Relaxed structures from a DFT study of these cases:
- a Ga dangling bond (backed by three N) with added OH near the interface of SiO2 on the polar faces of GaN
- a Ga dangling bond (backed by three N) near the interface of SiO2 on the polar faces of GaN

They can include metastable forms and reference structures, such as a clean host or a free molecule. Learned potentials proposed many of the starting structures, and made any amorphous part.

A periodic cell (Ga79H6N75O74Si33), relaxed in r2SCAN:
267
Lattice="11.4786 0 0 -0.4415 11.4701 0 0.483 -0.349 25.1699" pbc="T T T"
N 2.274 8.877 0.433
N 8.435 7.233 0.508
N 4.568 11.137 0.589
N 9.353 4.211 0.693
N 6.223 4.91 0.737
N 3.196 5.762 0.709
N 0.09 6.508 0.709
N 5.387 8.038 0.68
N 1.862 0.488 0.839
N 0.983 3.498 0.84
N 10.684 9.59 0.82
N 7.696 10.375 0.826
N 10.288 1.215 0.898
N 7.169 1.951 0.883
N 4.082 2.752 0.954
Ga 4.047 9.373 1.212
Ga 3.695 0.91 1.337
Ga 7.987 5.461 1.263
Ga 1.852 7.088 1.261
Ga 10.228 7.763 1.252
Ga 7.172 8.574 1.323
Ga 1.001 10.118 1.318
Ga 6.733 0.138 1.369
Ga 8.948 2.458 1.425
Ga 2.736 4.025 1.431
Ga 11.095 4.767 1.357
Ga 4.97 6.23 1.366
Ga 0.538 1.733 1.49
Ga 5.853 3.213 1.514
Ga 9.426 10.914 1.484
N 1.868 7.072 3.243
N 10.222 7.803 3.24
N 4.061 9.342 3.212
N 6.722 0.146 3.329
N 3.653 0.917 3.316
N 11.118 4.753 3.314
N 8.029 5.525 3.251
N 4.955 6.283 3.307
N 7.159 8.562 3.275
N 0.994 10.094 3.278
N 0.556 1.707 3.408
N 8.921 2.466 3.375
N 5.84 3.219 3.426
N 2.739 4.007 3.362
N 9.388 10.87 3.407
Ga 3.185 5.799 3.948
Ga 0.091 6.551 3.902
Ga 8.478 7.289 3.933
Ga 5.382 8.075 3.919
Ga 2.32 8.837 3.929
Ga 10.712 9.566 3.942
Ga 1.887 0.406 3.95
Ga 10.259 1.199 4.006
Ga 7.16 1.925 3.997
Ga 4.056 2.706 3.992
Ga 0.972 3.503 3.991
Ga 9.346 4.267 3.954
Ga 6.284 5.024 3.973
Ga 7.603 10.343 3.961
Ga 4.515 11.105 3.95
N 1.871 0.406 5.898
N 10.256 1.191 5.947
N 7.143 1.937 5.932
N 4.051 2.717 5.939
N 0.97 3.49 5.921
N 9.343 4.27 5.904
N 6.271 5.028 5.919
N 3.195 5.792 5.896
N 0.097 6.55 5.878
N 8.477 7.305 5.9
N 5.392 8.072 5.894
N 2.322 8.84 5.895
N 10.716 9.581 5.9
N 7.6 10.349 5.916
N 4.516 11.109 5.914
Ga 3.626 0.918 6.547
Ga 0.567 1.694 6.545
Ga 8.908 2.474 6.522
Ga 11.12 4.758 6.527
Ga 1.872 7.054 6.528
Ga 10.242 7.813 6.538
Ga 9.378 10.854 6.523
Ga 6.721 0.155 6.566
Ga 5.83 3.239 6.55
Ga 2.728 4.017 6.553
Ga 8.021 5.53 6.576
Ga 4.95 6.293 6.577
Ga 7.151 8.574 6.56
Ga 4.082 9.335 6.573
Ga 0.996 10.108 6.551
N 8.892 2.473 8.446
N 6.729 0.161 8.524
N 3.621 0.921 8.493
N 0.582 1.68 8.491
N 5.827 3.249 8.493
N 2.706 4.03 8.486
N 11.115 4.743 8.47
N 8.003 5.53 8.539
N 4.954 6.289 8.545
N 1.881 7.05 8.476
N 10.23 7.828 8.515
N 7.152 8.585 8.529
N 1.004 10.116 8.524
N 9.389 10.852 8.471
N 4.091 9.335 8.555
Ga 10.247 1.211 9.007
Ga 0.11 6.526 9.033
Ga 7.141 1.971 9.136
Ga 4.031 2.747 9.078
Ga 9.343 4.234 9.107
Ga 2.302 8.817 9.138
Ga 10.725 9.619 9.134
Ga 4.512 11.158 9.14
Ga 1.888 0.424 9.211
Ga 0.971 3.47 9.171
Ga 6.239 4.999 9.235
Ga 3.192 5.764 9.221
Ga 8.449 7.303 9.162
Ga 5.419 8.045 9.216
Ga 7.637 10.37 9.162
N 10.216 1.221 10.885
N 3.992 2.775 10.947
N 9.313 4.219 11.031
N 0.107 6.539 10.963
N 7.118 1.976 11.088
N 0.887 3.426 11.134
N 2.322 8.813 11.111
N 7.708 10.392 11.11
N 4.499 11.164 11.13
N 6.211 4.983 11.245
N 3.195 5.786 11.163
N 8.457 7.305 11.173
N 5.451 8.073 11.243
N 10.778 9.594 11.17
N 1.911 0.421 11.254
Ga 10.26 7.792 11.42
Ga 4.091 9.358 11.499
Ga 11.075 4.745 11.587
Ga 6.762 0.189 11.707
Ga 0.439 1.611 11.683
Ga 8.906 2.434 11.675
Ga 5.697 3.143 11.724
Ga 1.856 7.012 11.662
Ga 9.497 10.966 11.657
Ga 3.713 1.095 11.756
Ga 8.012 5.46 11.756
Ga 7.22 8.662 11.9
Ga 1.073 10.096 11.921
Ga 4.903 6.266 11.962
Ga 2.671 3.923 12.097
O 10.962 0.28 13.163
O 4.927 2.057 13.218
O 10.908 5.378 13.316
O 6.681 -0.09 13.462
O 9.043 2.041 13.45
O 8.27 5.246 13.522
H 0.461 6.262 13.496
O 1.301 6.888 13.485
O 1.523 9.799 13.65
O 7.398 8.988 13.688
O 4.925 6.355 13.804
H 1.894 6.458 14.144
Si 9.886 0.928 14.258
Si 9.643 5.345 14.325
Si 7.092 10.412 14.415
Si 4.968 2.45 14.813
O 3.309 8.109 14.824
O 8.52 11.157 14.776
O 6.121 3.607 14.927
Si 2.44 9.491 14.922
O 3.558 10.669 14.979
Si 4.071 6.704 15.12
O 2.827 5.587 15.247
O 9.713 6.719 15.214
O 3.508 3 15.266
O 9.882 4.113 15.313
O 10.718 1.62 15.467
O 0.936 3.635 15.726
O 6.125 10.291 15.728
O 5.374 1.232 15.79
Si 2.49 4.095 15.871
Si 4.744 11.103 16.001
Si 10.902 3.124 16.056
O 7.48 5.739 16.054
Si 6.847 4.229 16.236
O 1.585 9.431 16.283
Si 8.637 6.859 16.415
O 4.866 6.77 16.553
O 8.287 8.441 16.624
O 7.892 3.16 16.843
O 10.56 9.829 16.867
O 5.673 4.422 17.344
O 2.725 4.222 17.438
Si 0.558 9.54 17.503
Si 9.077 9.582 17.488
O 4.239 10.768 17.5
O 10.406 3.136 17.616
O 8.167 10.908 17.707
Si 5.354 5.92 17.882
O 9.225 6.399 17.856
Si 8.854 3.094 18.156
O 0.567 8.142 18.343
O 1.007 10.765 18.484
O 6.702 6.409 18.681
Si 2.825 4.876 18.891
O 4.141 5.835 18.943
Si 4.903 -0.235 19.035
Si 8.042 0.218 19.035
O 8.582 1.734 18.964
O 9.411 9.102 19.007
O 8.435 4.321 19.143
Si 8.233 5.931 19.061
O 6.453 0.171 19.154
O 1.522 5.778 19.195
O 4.046 1.118 19.293
Si 1.041 7.26 19.622
O 2.961 3.619 19.868
Si 1.233 -0.162 20.007
O 4.045 10 20.02
O 1.675 1.38 20.233
Si 3.156 2.075 20.259
O 2.309 8.002 20.286
Si 9.489 10.033 20.343
O 8.166 10.95 20.37
O 10.719 11.079 20.377
O 8.672 6.602 20.455
O 11.298 7.046 20.683
Si 2.884 9.356 20.96
O 1.685 10.44 21.032
Si 9.839 7.32 21.318
O 9.613 8.915 21.484
O 3.943 2.204 21.662
O 5.333 0.048 22.317
O 3.244 8.955 22.499
Si 4.817 1.485 22.797
O 9.676 6.737 22.846
O 5.738 8.97 23.391
O 4.899 4.477 23.501
O 11.058 4.582 23.537
O 2.31 5.066 23.547
O 1.101 7.664 23.501
O 6.032 2.248 23.563
O 9.751 2.239 23.612
O 8.346 4.424 23.619
O 6.969 6.579 23.649
O 1.102 1.213 23.719
O 7.769 -0.233 23.788
O 4.271 6.921 23.79
Si 2.261 8.722 23.787
O 8.33 8.652 23.794
Ga 5.583 10.707 23.765
O 9.897 10.674 23.809
O 3.682 1.039 23.938
Ga 0.74 5.912 23.919
Si 8.523 7.068 23.936
O 1.603 10.218 23.864
Si 9.772 3.78 24.038
Ga 6.586 4.017 23.957
Ga 10.837 0.912 24.095
Si 3.759 5.399 24.082
Si 5.727 7.572 24.078
Si 2.287 0.296 24.248
Si 8.43 10.185 24.224
H 7.624 1.571 25.027
H 1.474 3.099 24.986
H 11.114 9.36 24.972
H 4.642 2.431 25.108

A periodic cell (Ga79H6N75O74Si33, charge +2), relaxed in r2SCAN:
267
Lattice="11.4786 0 0 -0.4415 11.4701 0 0.483 -0.349 25.1699" pbc="T T T"
N 2.292 8.867 0.443
N 8.455 7.224 0.508
N 4.585 11.134 0.597
N 9.373 4.206 0.712
N 3.212 5.758 0.728
N 0.109 6.503 0.726
N 5.405 8.032 0.689
N 6.24 4.907 0.754
N 10.704 9.585 0.829
N 7.715 10.368 0.836
N 1.884 0.486 0.852
N 10.307 1.209 0.91
N 7.187 1.948 0.896
N 1.003 3.496 0.857
N 4.1 2.75 0.972
Ga 10.245 7.758 1.244
Ga 4.065 9.37 1.203
Ga 3.716 0.908 1.335
Ga 8.006 5.457 1.259
Ga 1.87 7.085 1.262
Ga 7.192 8.566 1.313
Ga 1.022 10.115 1.311
Ga 6.752 0.132 1.361
Ga 8.967 2.453 1.425
Ga 2.754 4.023 1.441
Ga 11.113 4.763 1.361
Ga 4.987 6.226 1.369
Ga 0.556 1.729 1.491
Ga 5.872 3.21 1.52
Ga 9.445 10.909 1.482
N 10.241 7.802 3.25
N 4.08 9.342 3.221
N 6.742 0.145 3.336
N 3.673 0.919 3.332
N 11.138 4.751 3.332
N 8.048 5.524 3.263
N 4.971 6.282 3.323
N 1.886 7.071 3.261
N 7.179 8.559 3.279
N 1.013 10.095 3.286
N 0.575 1.708 3.422
N 8.94 2.465 3.389
N 5.858 3.217 3.443
N 2.757 4.006 3.386
N 9.407 10.869 3.416
Ga 1.906 0.405 3.942
Ga 9.363 4.266 3.949
Ga 3.203 5.8 3.949
Ga 0.108 6.551 3.895
Ga 8.496 7.289 3.926
Ga 5.402 8.077 3.907
Ga 2.339 8.839 3.92
Ga 10.731 9.566 3.933
Ga 7.622 10.341 3.948
Ga 4.536 11.104 3.94
Ga 10.277 1.197 3.999
Ga 7.18 1.922 3.991
Ga 4.075 2.706 3.993
Ga 0.99 3.502 3.992
Ga 6.305 5.024 3.966
N 1.892 0.41 5.909
N 7.163 1.939 5.94
N 0.991 3.491 5.944
N 9.361 4.272 5.917
N 6.292 5.031 5.931
N 3.212 5.794 5.924
N 0.113 6.552 5.894
N 8.495 7.307 5.91
N 5.413 8.075 5.899
N 2.341 8.846 5.905
N 10.736 9.584 5.907
N 7.62 10.351 5.918
N 4.537 11.113 5.923
N 10.276 1.192 5.958
N 4.071 2.723 5.967
Ga 3.647 0.914 6.533
Ga 0.583 1.689 6.53
Ga 8.928 2.475 6.512
Ga 5.86 3.243 6.536
Ga 2.746 4.019 6.544
Ga 11.133 4.761 6.511
Ga 1.882 7.066 6.51
Ga 10.257 7.82 6.527
Ga 7.173 8.579 6.547
Ga 1.012 10.113 6.538
Ga 9.395 10.853 6.51
Ga 6.745 0.155 6.552
Ga 8.042 5.536 6.569
Ga 4.978 6.301 6.556
Ga 4.104 9.338 6.556
N 8.912 2.478 8.449
N 6.755 0.166 8.527
N 3.646 0.924 8.505
N 0.598 1.681 8.506
N 5.855 3.256 8.505
N 2.721 4.035 8.539
N 11.129 4.741 8.482
N 1.887 7.072 8.486
N 10.248 7.835 8.522
N 7.174 8.591 8.532
N 1.021 10.136 8.531
N 9.409 10.853 8.473
N 8.02 5.536 8.553
N 4.98 6.3 8.554
N 4.113 9.34 8.556
Ga 10.254 1.206 8.995
Ga 4.081 2.731 9.018
Ga 0.111 6.53 9.023
Ga 7.17 1.969 9.127
Ga 0.947 3.461 9.11
Ga 9.353 4.236 9.103
Ga 3.213 5.823 9.132
Ga 2.322 8.848 9.12
Ga 10.744 9.627 9.125
Ga 4.546 11.154 9.12
Ga 1.912 0.432 9.21
Ga 6.264 5.008 9.235
Ga 8.469 7.312 9.158
Ga 5.446 8.062 9.201
Ga 7.66 10.372 9.154
N 10.237 1.235 10.878
N 4.029 2.776 10.943
N 9.349 4.217 11.033
N 0.103 6.527 10.956
N 7.136 1.981 11.091
N 2.348 8.833 11.103
N 7.734 10.395 11.113
N 4.538 11.172 11.12
N 0.924 3.422 11.22
N 3.191 5.81 11.171
N 8.476 7.314 11.179
N 5.461 8.074 11.237
N 10.806 9.608 11.179
N 1.955 0.446 11.274
N 6.222 4.992 11.274
Ga 2.705 4.005 11.394
Ga 10.276 7.811 11.422
Ga 4.117 9.373 11.494
Ga 11.07 4.77 11.638
Ga 1.822 7.07 11.632
Ga 6.801 0.187 11.715
Ga 0.436 1.555 11.721
Ga 8.927 2.441 11.683
Ga 9.514 10.972 11.654
Ga 3.765 1.059 11.764
Ga 5.762 3.149 11.753
Ga 8.048 5.472 11.76
Ga 7.238 8.666 11.904
Ga 1.093 10.11 11.933
Ga 4.95 6.307 11.986
O 11.039 0.345 13.15
O 4.876 2.064 13.187
O 9.07 2.038 13.447
O 11.037 5.286 13.401
O 1.165 7.095 13.395
O 6.695 -0.054 13.471
O 8.367 5.227 13.501
H 0.529 6.293 13.581
O 7.32 8.976 13.691
O 1.549 9.876 13.66
O 4.789 6.374 13.799
H 1.784 7.314 14.133
Si 9.914 0.927 14.258
Si 9.712 5.315 14.357
Si 7.099 10.42 14.412
O 8.578 11.103 14.672
Si 4.924 2.45 14.801
O 6.08 3.605 14.884
O 3.052 8.017 14.855
O 3.672 10.563 14.939
Si 2.422 9.544 14.96
O 3.42 2.987 15.126
Si 3.932 6.649 15.142
O 2.754 5.497 15.242
O 9.744 6.699 15.223
O 9.87 4.079 15.347
O 10.687 1.582 15.509
O 5.306 1.237 15.774
O 0.905 3.56 15.778
O 6.185 10.357 15.758
Si 2.448 4.037 15.908
O 7.463 5.747 15.994
Si 4.767 11.101 16.02
Si 10.864 3.083 16.118
Si 6.823 4.243 16.201
O 1.578 9.598 16.308
Si 8.631 6.85 16.403
O 4.766 6.775 16.539
O 8.297 8.435 16.607
O 7.847 3.164 16.823
O 10.543 9.848 16.854
O 5.627 4.44 17.277
O 2.763 4.109 17.456
Si 0.53 9.591 17.527
Si 9.069 9.581 17.491
O 4.202 10.773 17.488
O 10.344 3.105 17.659
O 8.147 10.899 17.704
O 9.185 6.368 17.845
Si 5.301 5.92 17.863
Si 8.777 3.082 18.168
O 0.582 8.157 18.298
O 0.945 10.799 18.532
O 6.657 6.416 18.636
Si 2.792 4.836 18.894
O 4.106 5.797 18.934
Si 4.851 -0.24 19.04
Si 7.996 0.192 19.036
O 8.493 1.722 18.963
O 9.425 9.111 19.005
O 6.408 0.13 19.144
O 8.349 4.314 19.139
O 1.486 5.762 19.104
Si 8.179 5.927 19.051
O 4.006 1.121 19.293
Si 1.018 7.242 19.575
O 2.894 3.609 19.909
O 3.976 9.991 20.005
Si 1.189 -0.17 20.074
O 1.671 1.351 20.335
Si 3.14 2.067 20.298
O 2.29 7.95 20.269
O 8.626 6.604 20.436
Si 9.461 10.031 20.355
O 8.121 10.923 20.366
O 10.669 11.101 20.432
O 11.261 7.032 20.62
Si 2.841 9.311 20.953
O 1.616 10.362 21.056
Si 9.814 7.306 21.29
O 9.587 8.898 21.48
O 3.981 2.217 21.665
O 5.342 0.048 22.32
O 3.239 8.914 22.482
Si 4.841 1.49 22.806
O 9.672 6.717 22.819
O 5.738 8.963 23.402
O 4.909 4.46 23.526
O 1.097 7.664 23.524
O 6.061 2.24 23.579
O 9.758 2.232 23.637
O 8.365 4.432 23.648
O 11.074 4.578 23.556
O 2.321 5.056 23.568
O 1.118 1.208 23.738
O 6.976 6.566 23.654
O 7.788 -0.243 23.802
O 4.281 6.911 23.806
O 8.341 8.636 23.808
Si 2.274 8.71 23.786
Ga 5.602 10.704 23.756
O 9.917 10.66 23.825
O 3.701 1.051 23.95
Ga 0.754 5.908 23.925
Si 8.535 7.048 23.926
O 1.644 10.216 23.879
Ga 6.604 4.012 23.962
Ga 10.853 0.903 24.095
Si 9.79 3.774 24.052
Si 3.772 5.389 24.094
Si 5.738 7.563 24.081
Si 8.448 10.171 24.228
Si 2.312 0.297 24.256
H 7.639 1.574 25.038
H 1.498 3.1 25.002
H 11.132 9.356 24.981
H 4.658 2.434 25.126

A periodic cell (Ga79H6N75O74Si33, charge +2), relaxed in HSE06:
267
Lattice="11.4786 0 0 -0.4415 11.4701 0 0.483 -0.349 25.1699" pbc="T T T"
N 8.458 7.23 0.513
N 2.298 8.871 0.455
N 4.588 11.138 0.612
N 9.378 4.211 0.72
N 3.217 5.76 0.735
N 0.115 6.506 0.737
N 5.408 8.035 0.701
N 6.242 4.908 0.761
N 10.708 9.589 0.837
N 1.889 0.487 0.862
N 10.308 1.214 0.92
N 7.189 1.952 0.907
N 1.006 3.498 0.867
N 7.717 10.37 0.852
N 4.103 2.751 0.98
Ga 10.249 7.762 1.25
Ga 4.069 9.374 1.212
Ga 3.719 0.911 1.346
Ga 8.008 5.461 1.259
Ga 1.876 7.088 1.269
Ga 7.196 8.567 1.319
Ga 1.026 10.116 1.316
Ga 6.755 0.136 1.371
Ga 8.97 2.458 1.431
Ga 2.759 4.024 1.445
Ga 11.117 4.766 1.368
Ga 4.991 6.229 1.374
Ga 0.559 1.731 1.494
Ga 5.873 3.213 1.526
Ga 9.45 10.913 1.486
N 4.083 9.345 3.227
N 6.744 0.149 3.343
N 3.675 0.923 3.34
N 11.14 4.755 3.338
N 8.051 5.528 3.264
N 4.973 6.285 3.327
N 1.89 7.074 3.266
N 10.243 7.805 3.254
N 7.181 8.562 3.283
N 1.016 10.098 3.29
N 0.578 1.711 3.425
N 8.942 2.469 3.393
N 5.859 3.221 3.448
N 2.76 4.01 3.389
N 9.41 10.873 3.42
Ga 1.907 0.408 3.942
Ga 9.364 4.271 3.949
Ga 0.111 6.555 3.896
Ga 8.499 7.292 3.927
Ga 5.405 8.08 3.908
Ga 2.342 8.843 3.922
Ga 10.734 9.569 3.934
Ga 7.625 10.344 3.948
Ga 4.539 11.107 3.943
Ga 10.279 1.201 3.998
Ga 7.182 1.926 3.992
Ga 4.077 2.71 3.995
Ga 0.993 3.505 3.992
Ga 6.307 5.028 3.966
Ga 3.205 5.803 3.95
N 1.893 0.414 5.908
N 7.165 1.944 5.94
N 0.992 3.495 5.944
N 9.361 4.277 5.915
N 6.294 5.035 5.928
N 3.213 5.797 5.924
N 0.114 6.556 5.894
N 8.497 7.31 5.909
N 5.414 8.079 5.899
N 2.342 8.849 5.905
N 10.738 9.587 5.906
N 7.621 10.354 5.917
N 4.538 11.116 5.924
N 10.278 1.196 5.957
N 4.072 2.727 5.968
Ga 6.747 0.159 6.546
Ga 3.648 0.918 6.528
Ga 0.584 1.693 6.526
Ga 8.93 2.48 6.507
Ga 5.861 3.247 6.532
Ga 2.747 4.023 6.542
Ga 11.134 4.765 6.506
Ga 1.884 7.07 6.506
Ga 10.259 7.824 6.524
Ga 7.175 8.583 6.542
Ga 1.013 10.117 6.533
Ga 9.397 10.857 6.504
Ga 8.043 5.539 6.565
Ga 4.98 6.304 6.551
Ga 4.105 9.341 6.553
N 8.913 2.483 8.443
N 6.756 0.171 8.518
N 3.646 0.928 8.498
N 0.599 1.684 8.5
N 5.855 3.261 8.499
N 2.72 4.039 8.538
N 11.128 4.745 8.475
N 8.019 5.539 8.546
N 4.981 6.303 8.546
N 1.887 7.076 8.48
N 10.249 7.838 8.52
N 7.175 8.595 8.523
N 1.022 10.14 8.522
N 9.41 10.857 8.465
N 4.113 9.343 8.554
Ga 10.254 1.209 8.982
Ga 4.082 2.733 9.007
Ga 0.112 6.533 9.013
Ga 7.17 1.973 9.115
Ga 0.943 3.464 9.101
Ga 9.352 4.241 9.095
Ga 3.215 5.829 9.12
Ga 8.467 7.315 9.147
Ga 2.32 8.852 9.11
Ga 10.746 9.632 9.115
Ga 7.661 10.375 9.141
Ga 4.548 11.16 9.107
Ga 1.912 0.434 9.2
Ga 6.264 5.012 9.228
Ga 5.449 8.063 9.19
N 10.239 1.239 10.864
N 4.027 2.779 10.931
N 0.103 6.531 10.945
N 9.347 4.222 11.024
N 7.133 1.985 11.077
N 2.348 8.838 11.092
N 7.735 10.4 11.098
N 4.536 11.176 11.104
N 0.922 3.427 11.209
N 3.191 5.813 11.154
N 8.476 7.319 11.165
N 5.46 8.078 11.222
N 10.808 9.612 11.167
N 1.955 0.449 11.265
N 6.219 4.996 11.267
Ga 2.702 4.01 11.363
Ga 10.275 7.816 11.395
Ga 4.118 9.376 11.462
Ga 11.067 4.777 11.631
Ga 1.823 7.072 11.613
Ga 9.516 10.977 11.634
Ga 6.8 0.19 11.695
Ga 3.764 1.063 11.744
Ga 0.436 1.559 11.702
Ga 8.926 2.443 11.663
Ga 5.759 3.152 11.737
Ga 8.048 5.477 11.751
Ga 7.238 8.672 11.886
Ga 1.094 10.112 11.928
Ga 4.945 6.313 11.975
O 11.035 0.353 13.128
O 4.86 2.083 13.176
O 6.685 -0.055 13.448
O 9.074 2.04 13.424
O 11.02 5.309 13.388
O 1.189 7.076 13.38
O 8.363 5.242 13.493
H 0.535 6.301 13.569
O 7.317 8.989 13.668
O 1.555 9.861 13.653
O 4.758 6.399 13.787
H 1.796 7.306 14.122
Si 9.912 0.931 14.235
Si 9.703 5.319 14.352
Si 7.093 10.428 14.388
O 8.571 11.112 14.641
Si 4.911 2.442 14.795
O 6.064 3.595 14.897
O 3.014 7.995 14.889
Si 2.404 9.53 14.967
O 3.667 10.529 14.954
O 3.409 2.968 15.137
Si 3.918 6.64 15.144
O 2.761 5.473 15.241
O 9.729 6.688 15.236
O 9.872 4.073 15.327
O 10.683 1.581 15.488
O 6.187 10.36 15.736
O 5.29 1.218 15.751
O 0.899 3.548 15.773
Si 2.44 4.022 15.912
O 7.451 5.734 15.999
Si 4.766 11.088 16.014
Si 10.857 3.077 16.104
Si 6.81 4.233 16.208
O 1.55 9.607 16.304
Si 8.617 6.833 16.412
O 4.762 6.758 16.536
O 8.285 8.414 16.627
O 7.841 3.162 16.825
O 10.524 9.829 16.858
O 5.619 4.429 17.285
O 2.738 4.106 17.461
Si 0.511 9.581 17.528
Si 9.056 9.564 17.501
O 4.226 10.772 17.492
O 10.335 3.097 17.642
O 8.129 10.877 17.713
Si 5.292 5.908 17.863
O 9.169 6.346 17.85
Si 8.774 3.073 18.162
O 0.581 8.146 18.294
O 0.917 10.788 18.533
O 6.646 6.395 18.643
O 8.494 1.709 18.948
Si 2.782 4.829 18.898
O 4.094 5.79 18.928
Si 4.857 -0.249 19.045
Si 7.994 0.184 19.04
O 9.426 9.111 19.013
O 8.347 4.295 19.143
O 1.48 5.755 19.123
Si 8.167 5.906 19.056
O 6.41 0.126 19.168
O 4.006 1.106 19.299
Si 1.008 7.237 19.577
O 2.897 3.598 19.905
O 3.979 9.979 20.004
Si 1.185 -0.177 20.073
O 1.669 1.345 20.322
Si 3.138 2.057 20.295
O 2.276 7.951 20.269
O 8.619 6.588 20.436
Si 9.46 10.028 20.362
O 8.13 10.929 20.369
O 10.674 11.087 20.453
O 11.247 7.036 20.618
Si 2.839 9.305 20.95
O 1.626 10.366 21.047
Si 9.799 7.3 21.287
O 9.566 8.889 21.48
O 3.97 2.207 21.666
O 5.345 0.059 22.343
O 3.233 8.907 22.478
Si 4.834 1.497 22.813
O 9.654 6.723 22.818
O 5.732 8.971 23.424
O 4.924 4.495 23.522
O 1.11 7.665 23.546
O 9.774 2.246 23.645
O 6.042 2.259 23.585
O 11.071 4.598 23.57
O 2.333 5.06 23.58
O 8.367 4.437 23.666
O 6.974 6.577 23.666
O 7.789 -0.239 23.829
O 1.12 1.199 23.758
O 4.277 6.928 23.827
O 8.335 8.643 23.824
Si 2.287 8.708 23.795
Ga 5.605 10.712 23.772
O 9.912 10.665 23.85
Ga 0.768 5.909 23.938
Si 8.532 7.056 23.933
O 1.668 10.217 23.89
O 3.7 1.06 23.959
Ga 6.606 4.022 23.966
Ga 10.852 0.907 24.104
Si 9.794 3.785 24.062
Si 3.78 5.401 24.103
Si 5.739 7.571 24.097
Si 8.447 10.174 24.249
Si 2.319 0.297 24.269
H 1.501 3.101 25.014
H 11.135 9.361 24.991
H 7.642 1.575 25.052
H 4.662 2.426 25.135
